Relaxed surfaces of HfZrC (C2/m)

Miller indices refer to the conventional cell with roughly a = 10.8 Å, b = 3.3 Å, c = 5.8 Å, beta = 99.9°. A slab's termination, or an adsorbate's site, needn't be the most stable one. Unless it was free, the lattice is the bulk crystal's, which may come from another functional.

A (100) slab (4 C, 4 Hf and 4 Zr atoms), relaxed in RPBE:
12
Lattice="3.334 0 0 0 5.7751 0 0 0 22.8808" pbc="T T F"
Hf 1.667 0.943 7.547
Zr 0 3.84 7.502
C 1.667 4.795 8.738
C 0 1.914 8.752
Hf 1.667 2.877 10.019
Zr 0 5.756 10.038
Zr 1.667 4.827 12.843
Hf 0 1.931 12.861
C 0 0.013 14.143
C 1.667 2.894 14.129
Hf 0 3.865 15.333
Zr 1.667 0.968 15.379

A (100) slab with H added as an adsorbate (8 C, 1 H, 8 Hf and 8 Zr atoms), relaxed in RPBE with the first 12 atoms held:
25
Lattice="-6.668 0 0 -3.334 -5.7751 0 0 0 22.8808" pbc="T T F"
Hf -8.335 -4.832 6.297
Hf -5.001 -4.832 6.297
Zr -6.668 -1.935 6.252
Zr -3.334 -1.935 6.252
C -6.668 -3.861 7.502
C -3.334 -3.861 7.502
C -5.001 -0.98 7.488
C -1.667 -0.98 7.488
Hf -8.335 -2.898 8.769
Hf -5.001 -2.898 8.769
Zr -6.668 -0.019 8.788
Zr -3.334 -0.019 8.788
Hf -6.668 -3.857 11.598
Hf -3.334 -3.866 11.615
Zr -5.01 -0.959 11.594
Zr -1.658 -0.959 11.594
C -8.337 -2.894 12.876
C -5 -2.894 12.876
C -6.668 -0.002 12.889
C -3.334 -0.002 12.88
Zr -8.319 -4.814 14.127
Zr -5.017 -4.814 14.127
Hf -6.668 -1.944 14.085
Hf -3.334 -1.918 14.07
H -6.668 -3.802 15.121

A (100) slab with H added as an adsorbate (8 C, 1 H, 8 Hf and 8 Zr atoms), relaxed in RPBE with the first 12 atoms held:
25
Lattice="-6.668 0 0 -3.334 -5.7751 0 0 0 22.8808" pbc="T T F"
Hf -8.335 -4.832 6.297
Hf -5.001 -4.832 6.297
Zr -6.668 -1.935 6.252
Zr -3.334 -1.935 6.252
C -6.668 -3.861 7.502
C -3.334 -3.861 7.502
C -5.001 -0.98 7.488
C -1.667 -0.98 7.488
Hf -8.335 -2.898 8.769
Hf -5.001 -2.898 8.769
Zr -6.668 -0.019 8.788
Zr -3.334 -0.019 8.788
Hf -6.663 -3.86 11.612
Hf -3.339 -3.86 11.612
Zr -5.001 -0.98 11.59
Zr -1.667 -0.97 11.583
C -8.335 -2.904 12.88
C -5.001 -2.902 12.871
C -6.666 -0.007 12.884
C -3.336 -0.007 12.884
Zr -8.335 -4.835 14.111
Zr -5.001 -4.84 14.121
Hf -6.679 -1.923 14.08
Hf -3.323 -1.923 14.08
H -1.667 -1.025 15.089
